Relaxed structures from a DFT study of Ti on Mo's site beside an adatom of H in free-standing monolayer 2H-MoS2

They can include metastable forms and reference structures, such as a clean host or a free molecule. Learned potentials proposed many of the starting structures, and made any amorphous part.

A slab (HMo35S72Ti, charge +1, net moment 2 μB), relaxed in rev-vdW-DF2:
109
Lattice="19.0201 0 0 -9.5101 16.4719 0 0 0 19" pbc="T T F"
S 3.182 1.837 7.311
S 6.347 1.83 7.313
S 9.507 1.832 7.314
S 12.671 1.833 7.322
S 15.839 1.834 7.321
S 0.004 1.872 7.32
S -1.59 4.603 7.312
S 1.595 4.599 7.314
S 4.759 4.582 7.312
S 7.926 4.576 7.312
S 11.09 4.575 7.314
S 14.256 4.582 7.312
S -3.172 7.327 7.311
S 0 7.333 7.309
S 3.172 7.33 7.31
S 6.34 7.317 7.314
S 9.507 7.317 7.314
S 12.679 7.32 7.311
S -4.75 10.062 7.311
S -1.581 10.068 7.311
S 1.585 10.067 7.314
S 4.748 10.057 7.316
S 7.923 10.057 7.322
S 11.096 10.055 7.312
S -6.318 12.793 7.311
S -3.159 12.805 7.31
S 0.001 12.811 7.314
S 3.164 12.808 7.321
S 6.315 12.78 7.314
S 9.508 12.801 7.321
S -7.887 15.539 7.321
S -4.73 15.553 7.314
S -1.576 15.554 7.31
S 1.574 15.555 7.316
S 4.716 15.552 7.315
S 7.914 15.551 7.424
Ti 0.084 0.049 8.872
Mo 3.202 0.004 8.88
Mo 6.358 -0.001 8.881
Mo 9.507 0.001 8.885
Mo 12.657 -0.002 8.893
Mo 15.755 0.016 8.898
Mo 4.76 2.749 8.881
Mo 7.925 2.748 8.883
Mo 11.086 2.747 8.886
Mo -1.59 2.781 8.88
Mo 1.602 2.77 8.88
Mo 14.26 2.757 8.887
Mo 0.001 5.509 8.88
Mo 3.178 5.507 8.881
Mo 6.343 5.489 8.883
Mo 9.508 5.49 8.883
Mo 12.674 5.494 8.882
Mo 15.84 5.501 8.881
Mo -4.755 8.236 8.881
Mo -1.585 8.242 8.881
Mo 1.585 8.239 8.883
Mo 4.754 8.233 8.885
Mo 7.922 8.228 8.886
Mo 11.095 8.229 8.882
Mo -3.165 10.978 8.881
Mo 0.001 10.982 8.883
Mo 3.166 10.976 8.887
Mo 6.327 10.962 8.893
Mo 9.517 10.971 8.887
Mo 12.684 10.968 8.881
Mo 7.889 13.636 8.897
Mo -7.894 13.703 8.88
Mo -4.739 13.718 8.88
Mo -1.582 13.725 8.883
Mo 1.578 13.726 8.887
Mo 4.747 13.722 8.892
S 7.914 15.55 10.336
S 3.182 1.837 10.449
S 0.005 1.874 10.438
S -1.589 4.603 10.449
S 1.594 4.598 10.446
S -6.317 12.794 10.45
S -7.884 15.539 10.437
S -4.731 15.553 10.446
S 6.345 1.83 10.45
S 9.504 1.833 10.455
S 12.667 1.839 10.455
S 15.838 1.851 10.454
S 4.758 4.58 10.451
S 7.926 4.576 10.453
S 11.09 4.578 10.453
S 14.256 4.589 10.454
S -3.172 7.327 10.451
S -0.001 7.332 10.453
S 3.17 7.327 10.455
S 6.339 7.314 10.455
S 9.509 7.316 10.453
S 12.68 7.321 10.452
S -4.75 10.062 10.451
S -1.583 10.067 10.453
S 1.581 10.064 10.455
S 4.743 10.051 10.46
S 7.927 10.051 10.455
S 11.102 10.052 10.454
S -3.161 12.805 10.453
S -0.003 12.809 10.455
S 3.159 12.805 10.456
S 6.307 12.772 10.473
S 9.522 12.792 10.453
S 4.705 15.549 10.473
S -1.58 15.554 10.455
S 1.566 15.554 10.46
H 7.756 15.455 11.691

A slab (HMo35S72Ti, net moment 1 μB), relaxed in rev-vdW-DF2:
109
Lattice="19.0201 0 0 -9.5101 16.4719 0 0 0 19" pbc="T T F"
S 3.169 1.83 7.319
S 6.343 1.83 7.313
S 9.508 1.831 7.316
S 12.672 1.83 7.325
S 15.838 1.838 7.322
S 0.009 1.872 7.327
S -1.592 4.598 7.316
S 1.591 4.608 7.309
S 4.756 4.578 7.313
S 7.924 4.575 7.316
S 11.091 4.575 7.317
S 14.259 4.58 7.318
S -3.171 7.328 7.312
S 0 7.334 7.311
S 3.171 7.33 7.312
S 6.339 7.319 7.317
S 9.508 7.318 7.317
S 12.678 7.32 7.316
S -4.749 10.061 7.312
S -1.582 10.068 7.312
S 1.585 10.069 7.314
S 4.749 10.059 7.318
S 7.921 10.059 7.325
S 11.096 10.059 7.318
S -6.324 12.795 7.316
S -3.158 12.805 7.311
S 0.003 12.81 7.314
S 3.164 12.808 7.322
S 6.32 12.785 7.32
S 9.511 12.798 7.322
S -7.884 15.543 7.327
S -4.724 15.546 7.309
S -1.576 15.553 7.312
S 1.576 15.555 7.318
S 4.722 15.553 7.321
S 7.911 15.549 7.417
Ti 0.064 0.036 8.87
Mo 9.507 0 8.886
Mo 15.769 0.021 8.898
Mo 4.755 2.745 8.88
Mo 7.924 2.745 8.883
Mo 11.088 2.747 8.888
Mo -1.596 2.773 8.883
Mo 1.594 2.792 8.879
Mo 14.258 2.754 8.891
Mo -3.177 5.506 8.883
Mo 0.001 5.511 8.881
Mo 3.176 5.505 8.881
Mo 6.339 5.49 8.883
Mo 9.508 5.489 8.885
Mo 12.675 5.492 8.885
Mo -4.754 8.237 8.883
Mo -1.585 8.242 8.882
Mo 1.585 8.243 8.883
Mo 4.753 8.234 8.886
Mo 7.923 8.229 8.888
Mo 11.094 8.231 8.885
Mo -6.33 10.968 8.883
Mo -3.165 10.978 8.881
Mo 0.001 10.982 8.883
Mo 3.166 10.976 8.888
Mo 6.325 10.964 8.895
Mo 9.514 10.97 8.891
Mo 7.903 13.645 8.898
Mo -7.907 13.703 8.883
Mo -4.737 13.717 8.881
Mo -1.579 13.723 8.883
Mo 1.579 13.725 8.888
Mo 4.744 13.72 8.893
Mo -6.295 16.456 8.879
Mo -3.154 16.47 8.881
Mo 3.148 16.468 8.895
S 7.913 15.55 10.34
S 3.169 1.83 10.439
S 6.34 1.83 10.449
S 0.011 1.873 10.432
S -1.589 4.599 10.448
S 4.754 4.576 10.449
S -6.321 12.797 10.448
S -7.882 15.544 10.432
S 9.504 1.831 10.454
S 12.667 1.836 10.457
S 15.839 1.854 10.458
S 1.591 4.607 10.45
S 7.922 4.574 10.452
S 11.091 4.578 10.455
S 14.26 4.588 10.454
S -3.17 7.33 10.453
S -0.001 7.333 10.452
S 3.169 7.327 10.453
S 6.337 7.315 10.454
S 9.51 7.316 10.455
S 12.68 7.321 10.452
S -4.747 10.062 10.453
S -1.583 10.067 10.451
S 1.581 10.066 10.455
S 4.743 10.052 10.461
S 7.924 10.053 10.457
S 11.103 10.056 10.454
S -3.16 12.805 10.452
S -0.002 12.808 10.455
S 3.158 12.805 10.458
S 6.312 12.778 10.47
S 9.525 12.79 10.458
S -4.725 15.546 10.45
S 4.712 15.55 10.47
S -1.581 15.553 10.453
S 1.567 15.553 10.461
H 7.738 15.448 11.691

A slab (HMo35S72Ti, charge -1), relaxed in rev-vdW-DF2:
109
Lattice="19.0201 0 0 -9.5101 16.4719 0 0 0 19" pbc="T T F"
S 3.167 1.829 7.332
S 6.339 1.827 7.324
S 9.508 1.829 7.324
S 12.678 1.829 7.33
S 15.848 1.839 7.332
S 0.006 1.852 7.326
S -1.584 4.587 7.325
S 1.587 4.59 7.321
S 4.752 4.576 7.324
S 7.923 4.574 7.325
S 11.094 4.575 7.326
S 14.265 4.579 7.327
S -3.168 7.326 7.322
S 0.001 7.328 7.321
S 3.168 7.326 7.321
S 6.338 7.32 7.324
S 9.509 7.321 7.326
S 12.681 7.322 7.325
S -4.75 10.066 7.322
S -1.582 10.068 7.321
S 1.584 10.068 7.32
S 4.75 10.062 7.322
S 7.923 10.065 7.331
S 11.098 10.065 7.328
S -6.33 12.807 7.326
S -3.164 12.809 7.322
S 0.001 12.81 7.32
S 3.166 12.809 7.324
S 6.33 12.797 7.318
S 9.517 12.804 7.333
S -7.903 15.551 7.327
S -4.742 15.551 7.321
S -1.582 15.553 7.321
S 1.579 15.555 7.322
S 4.737 15.555 7.318
S 7.932 15.561 7.389
Ti 0.073 0.042 8.895
Mo 15.784 0.018 8.899
Mo 4.756 2.746 8.892
Mo 7.924 2.743 8.891
Mo 11.091 2.745 8.893
Mo -1.594 2.767 8.896
Mo 1.595 2.774 8.894
Mo 14.261 2.752 8.897
Mo -3.169 5.502 8.893
Mo 0.003 5.504 8.892
Mo 3.169 5.502 8.891
Mo 6.337 5.491 8.891
Mo 9.508 5.49 8.892
Mo 12.679 5.493 8.893
Mo -4.751 8.238 8.892
Mo -1.583 8.242 8.89
Mo 1.585 8.242 8.89
Mo 4.751 8.236 8.891
Mo 7.922 8.233 8.894
Mo 11.096 8.234 8.893
Mo -6.329 10.977 8.893
Mo -3.164 10.98 8.89
Mo 0.002 10.982 8.889
Mo 3.166 10.978 8.89
Mo 6.326 10.973 8.896
Mo 9.513 10.974 8.898
Mo -7.911 13.708 8.897
Mo -4.742 13.722 8.892
Mo -1.58 13.723 8.89
Mo 1.58 13.725 8.89
Mo 4.748 13.723 8.891
Mo 7.908 13.66 8.9
Mo -6.31 16.466 8.895
Mo -3.16 16.465 8.891
Mo -0.002 16.469 8.891
Mo 3.156 16.464 8.895
S 7.933 15.562 10.344
S 3.172 1.831 10.456
S 6.34 1.827 10.458
S 9.506 1.828 10.459
S 12.672 1.83 10.461
S 15.845 1.85 10.464
S 0.01 1.864 10.465
S -1.584 4.592 10.462
S 1.589 4.594 10.463
S 4.752 4.577 10.458
S 7.922 4.574 10.458
S 11.093 4.576 10.459
S 14.264 4.584 10.46
S -3.167 7.328 10.461
S 0.001 7.33 10.46
S 3.167 7.326 10.46
S 6.336 7.318 10.459
S 9.509 7.319 10.459
S 12.683 7.322 10.459
S -4.747 10.065 10.461
S -1.581 10.068 10.459
S 1.583 10.068 10.459
S 4.744 10.058 10.462
S 7.921 10.059 10.461
S 11.102 10.061 10.461
S -6.325 12.805 10.463
S -3.161 12.808 10.46
S 0 12.809 10.459
S 3.163 12.808 10.457
S 6.319 12.79 10.471
S 9.524 12.797 10.465
S -7.891 15.549 10.466
S 4.725 15.549 10.47
S -4.737 15.551 10.464
S -1.582 15.552 10.46
S 1.573 15.552 10.461
H 7.694 15.424 11.682
